Relaxed surfaces of CaWO4 (I41/a)

Miller indices refer to the conventional cell with roughly a = 5.2 Å, c = 11.4 Å. A slab's termination, or an adsorbate's site, needn't be the most stable one. Unless it was free, the lattice is the bulk crystal's, which may come from another functional.

A (001) slab (4 Ca, 16 O and 4 W atoms), relaxed in r2SCAN+rVV10:
24
Lattice="5.2172 0 0 0 5.2172 0 0 0 25.4163" pbc="T T F"
O 0.887 0.163 7.556
O 4.33 2.446 7.556
W 0 1.304 8.561
Ca 2.609 3.913 8.556
O 3.934 0.378 9.459
O 1.283 2.231 9.459
O 3.965 3.034 10.329
O 1.252 4.792 10.329
Ca 2.609 1.304 11.295
W 0 3.913 11.272
O 0.815 2.671 12.261
O 4.403 5.154 12.261
O 3.423 2.671 13.155
O 1.794 5.154 13.155
Ca 0 1.304 14.121
W 2.609 3.913 14.144
O 1.356 3.034 15.087
O 3.861 4.792 15.087
O 1.325 0.378 15.957
O 3.892 2.231 15.957
W 2.609 1.304 16.856
Ca 0 3.913 16.86
O 3.496 0.163 17.861
O 1.721 2.446 17.861

A (114) slab (10 Ca, 40 O and 10 W atoms), relaxed in r2SCAN+rVV10:
60
Lattice="7.3783 0 0 3.6891 9.2812 0 0 0 28.4202" pbc="T T F"
O 7.292 4.597 7.614
W 6.69 4.423 9.218
Ca 2.831 4.609 9.33
O 6.978 7.338 9.333
O 5.05 5.253 9.423
O 6.499 2.689 9.462
O 9.947 6.956 9.59
O 2.895 2.314 9.744
O 8.113 4.935 10.248
Ca 4.794 7.48 10.244
O 4.913 0.152 10.268
W 8.425 7.684 10.288
W 2.716 1.659 11.369
O 5.945 9.207 11.351
Ca 6.342 1.603 11.477
O 3.229 4.455 11.608
O 6.076 3.956 11.941
O 1.248 2.461 12.006
O 8.072 7.161 11.988
O 10.54 8.514 11.953
O 4.188 1.924 12.388
O 5.001 6.539 12.352
W 4.663 4.796 12.609
Ca 8.322 4.785 12.55
W 10.173 7.929 13.603
Ca 6.491 7.988 13.604
O 2.548 6.152 13.731
O 6.812 1.499 13.846
O 6.707 5.591 14.15
O 2.352 0.991 14.208
O 8.716 8.773 14.212
O 4.361 4.173 14.27
O 4.255 8.265 14.574
O 8.519 3.612 14.689
W 0.895 1.835 14.817
Ca 4.576 1.776 14.816
W 6.404 4.968 15.811
Ca 2.745 4.979 15.87
O 6.88 7.84 16.032
O 6.067 3.225 16.068
O 2.995 2.603 16.432
O 9.819 7.303 16.414
O 0.528 1.25 16.468
O 4.991 5.808 16.479
O 7.839 5.309 16.812
Ca 4.725 8.161 16.943
O 5.123 0.557 17.069
W 8.351 8.105 17.051
W 2.642 2.08 18.132
O 2.465 0.331 18.152
Ca 6.273 2.284 18.176
O 2.954 4.829 18.173
O 8.172 7.45 18.676
O 1.121 2.808 18.83
O 6.017 4.511 18.997
O 4.568 7.075 18.958
O 4.09 2.426 19.087
Ca 8.236 5.155 19.091
W 4.377 5.341 19.202
O 3.776 5.167 20.806

A (112) slab (8 Ca, 32 O and 8 W atoms), relaxed in r2SCAN+rVV10:
48
Lattice="6.7313 0 0 0 7.3783 0 0 0 27.7984" pbc="T T F"
O 3.521 0.788 7.551
O 6.522 0.49 8.468
O 2.011 6.062 8.664
O 6.132 4.92 8.842
W 3.712 0.961 9.241
W 0.376 6.391 9.25
O 4.661 2.5 9.443
Ca 0.225 2.67 9.359
Ca 3.812 4.738 9.395
O 2.095 1.364 9.935
O 4.41 6.844 10.034
O 1.689 4.198 10.581
O 0.385 6.685 11.037
O 4.439 4.249 11.581
O 6.65 2.425 11.667
O 4.058 1.322 12.071
Ca 1.699 0.904 12.318
W 1.666 4.599 12.33
Ca 5.07 6.475 12.337
W 5.047 2.773 12.385
O 2.671 6.054 12.589
O 0.051 4.885 13.056
O 2.332 3.163 13.163
O 6.389 0.625 13.65
O 5.052 3.064 14.149
O 2.378 0.526 14.636
O 4.659 6.183 14.742
O 2.038 5.014 15.21
W 6.394 0.917 15.413
Ca 3.011 2.786 15.481
Ca 6.37 4.592 15.461
W 3.044 6.468 15.468
O 0.652 2.367 15.728
O 4.79 1.264 16.131
O 0.271 6.818 16.217
O 4.324 4.383 16.761
O 3.02 6.869 17.217
O 0.3 4.223 17.765
O 2.614 2.325 17.863
Ca 4.485 1.019 18.44
O 0.049 1.189 18.355
Ca 0.897 6.33 18.404
W 4.334 4.676 18.549
W 0.997 2.728 18.557
O 5.309 6.148 18.957
O 2.699 5.005 19.135
O 4.918 3.199 19.33
O 1.188 2.902 20.247

A (101) slab (6 Ca, 24 O and 6 W atoms), relaxed in r2SCAN+rVV10:
36
Lattice="5.2172 0 0 -2.6086 6.2053 0 0 0 28.038" pbc="T T F"
O 2.372 3.028 7.387
Ca 3.838 1.238 7.784
O 0.628 5.257 7.836
O -2.057 6.126 8.306
W 1.327 3.813 8.585
O -0.053 2.703 8.906
O 2.529 1.423 9.624
W 1.278 0.164 9.896
O 2.184 4.19 10.131
O -0.467 4.966 10.604
O -0.021 0.731 10.992
Ca 3.907 2.771 11.062
Ca 1.299 5.288 12.216
O 2.53 1.091 12.296
O 0.479 3.066 12.699
O 3.086 3.841 13.041
W 1.292 1.654 13.448
O 0.036 0.422 13.751
O -0.036 5.409 14.287
W -1.292 4.177 14.59
O 2.131 1.99 14.997
O -0.479 2.765 15.339
O 2.687 4.74 15.742
Ca 3.918 0.543 15.822
Ca 1.31 3.06 16.976
O 0.021 5.1 17.046
O 0.467 0.865 17.434
O 3.033 1.641 17.907
W -1.278 5.667 18.142
O 2.688 4.408 18.414
O 0.053 3.128 19.132
W 3.89 2.018 19.453
O -0.552 5.911 19.732
O 4.59 0.574 20.202
Ca 1.379 4.593 20.254
O 2.845 2.802 20.651

A (001) slab (6 Ca, 24 O and 6 W atoms), relaxed in r2SCAN+rVV10 with the first 16 atoms held:
36
Lattice="5.2172 0 0 0 5.2172 0 0 0 31.0467" pbc="T T F"
O 0.814 2.654 12.276
O 4.404 5.172 12.276
O 3.422 2.654 13.14
O 1.795 5.172 13.14
Ca 0 1.304 14.116
W 2.609 3.913 14.116
O 1.349 3.099 15.091
O 3.868 4.726 15.091
O 1.349 0.491 15.956
O 3.868 2.118 15.956
W 2.609 1.304 16.931
Ca 0 3.913 16.931
O 3.422 0.045 17.906
O 1.795 2.564 17.906
O 0.814 0.045 18.771
O 4.404 2.564 18.771
O 0.882 0.156 7.56
O 4.335 2.453 7.56
W 0 1.304 8.562
Ca 2.609 3.913 8.564
O 3.928 0.388 9.461
O 1.289 2.22 9.461
O 3.971 3.047 10.343
O 1.247 4.778 10.343
Ca 2.609 1.304 11.296
W 0 3.913 11.299
W 0 1.304 19.747
Ca 2.609 3.913 19.75
O 3.971 0.439 20.704
O 1.247 2.17 20.704
O 3.928 2.997 21.586
O 1.289 4.829 21.586
Ca 2.609 1.304 22.483
W 0 3.913 22.484
O 0.882 2.765 23.486
O 4.335 5.061 23.486
